Relaxed crystal structures

Co15Ga16 (Fm-3m), relaxed in r2SCAN:
{"group": "Fm-3m", "cell": {"a": 11.391}, "sites": [["Co", "4b", 0.5, 0.5, 0.5], ["Co", "24d", 0, 0.25, 0.25], ["Co", "24e", 0.2532, 0, 0], ["Co", "8c", 0.25, 0.25, 0.25], ["Ga", "32f", 0.1216, 0.1216, 0.1216], ["Ga", "32f", 0.3745, 0.3745, 0.3745]]}
